Relaxed point defects in CuAlMg2Te4 (I-42m)

Each is one defect in a periodic cell, named by the atoms that it adds and removes. Nearby atoms may have rearranged, and its site needn't be the most stable one. Unless it was free, the lattice is the bulk crystal's, which may come from another functional.

One interstitial H atom (Al6Cu6HMg12Te24, charge +1), loosely relaxed in r2SCAN+rVV10:
49
Lattice="3.1008 -9.3025 -6.2611 3.1008 9.3025 -6.2611 9.3025 -3.1008 6.2611" pbc="T T T"
Mg 6.211 -3.125 -9.395
Mg 9.388 -0.119 -9.292
Mg 6.086 3.205 -9.281
Te 4.624 -4.634 -7.705
Te 7.731 -1.582 -7.687
Te 4.626 1.535 -7.692
Al 6.329 -6.078 -6.359
Cu 3.105 -3.079 -6.262
Cu 9.317 -3.088 -6.272
Cu 9.304 3.099 -6.257
Al 6.201 0.002 -6.242
Al 12.387 0.01 -6.227
Al 6.203 6.182 -6.226
H 3.835 -8.463 -5.703
Te 13.9 -4.692 -4.772
Te 7.802 -4.604 -4.792
Te 4.634 -1.559 -4.815
Te 10.829 -1.554 -4.819
Te 7.773 1.561 -4.827
Te 4.63 4.624 -4.823
Te 4.866 -7.524 -4.611
Mg 3.104 0.026 -3.155
Mg 9.321 -6.21 -3.122
Mg 6.196 -3.077 -3.125
Mg 12.362 -3.087 -3.119
Mg 9.298 0.008 -3.124
Mg 6.218 3.1 -3.148
Mg 12.384 3.106 -3.141
Mg 9.297 6.178 -3.136
Te 10.845 -10.825 -1.459
Te 1.576 -1.551 -1.454
Te 4.679 1.535 -1.45
Te 7.752 -7.734 -1.429
Te 10.855 -4.663 -1.432
Te 4.675 -4.643 -1.422
Te 7.744 -1.537 -1.442
Te 10.867 1.544 -1.442
Te 7.737 4.657 -1.438
Cu 12.116 5.923 -0.258
Al 9.295 -3.1 -0.002
Cu 6.211 -0.005 -0.006
Cu 12.4 -0.002 -0.011
Al 9.27 3.064 -0.013
Te 10.865 -7.719 1.43
Te 7.735 -4.661 1.434
Te 4.677 -1.542 1.431
Te 10.865 -1.539 1.425
Te 7.723 1.521 1.444
Mg 9.325 -0.001 3.097

One interstitial H atom (Al6Cu6HMg12Te24, charge -1), loosely relaxed in r2SCAN+rVV10:
49
Lattice="3.1008 -9.3025 -6.2611 3.1008 9.3025 -6.2611 9.3025 -3.1008 6.2611" pbc="T T T"
Mg 5.949 2.811 -9.635
Mg 6.248 -3.121 -9.399
Te 4.682 -4.652 -7.718
Te 7.788 -1.539 -7.746
Te 4.676 1.553 -7.494
Al 6.269 -6.219 -6.305
Cu 9.305 -3.118 -6.334
Al 6.269 -0.026 -6.199
Cu 3.087 3.099 -6.141
Cu 14.712 -2.3 -5.447
Te 4.771 -7.812 -4.888
Te 14.007 -4.766 -4.874
Te 7.824 -4.659 -4.859
Te 10.795 -1.556 -4.892
Te 4.701 -1.619 -4.809
Te 7.859 1.542 -4.808
Te 4.701 4.627 -4.799
H 13.94 -1.514 -4.32
Mg 12.728 -2.824 -3.357
Mg 6.288 -9.344 -3.188
Mg 6.251 3.054 -3.161
Mg 9.408 -6.171 -3.143
Mg 6.194 -3.23 -3.122
Mg 3.115 -0.113 -3.11
Mg 9.321 -0.071 -3.114
Te 4.556 -4.838 -1.598
Te 11.014 -4.516 -1.615
Te 10.789 -10.812 -1.489
Te 7.754 -7.694 -1.522
Te 7.744 -1.623 -1.458
Te 4.705 1.497 -1.491
Te 10.907 1.469 -1.457
Te 7.786 4.622 -1.471
Te 1.551 -1.577 -1.409
Cu 6.181 -6.187 -0.097
Cu 12.417 -6.104 -0.108
Al 3.128 -3.195 -0.128
Al 9.376 -3.159 -0.059
Al 9.273 -9.245 -0.016
Cu 6.211 -0.065 -0.021
Al 9.322 3.031 -0.038
Te 10.881 -7.644 1.342
Te 7.786 -4.719 1.376
Te 4.688 -1.65 1.381
Te 7.756 1.482 1.409
Te 10.868 -1.612 1.484
Mg 9.363 -6.212 3.135
Mg 6.249 -3.166 3.077
Mg 9.334 -0.016 3.131
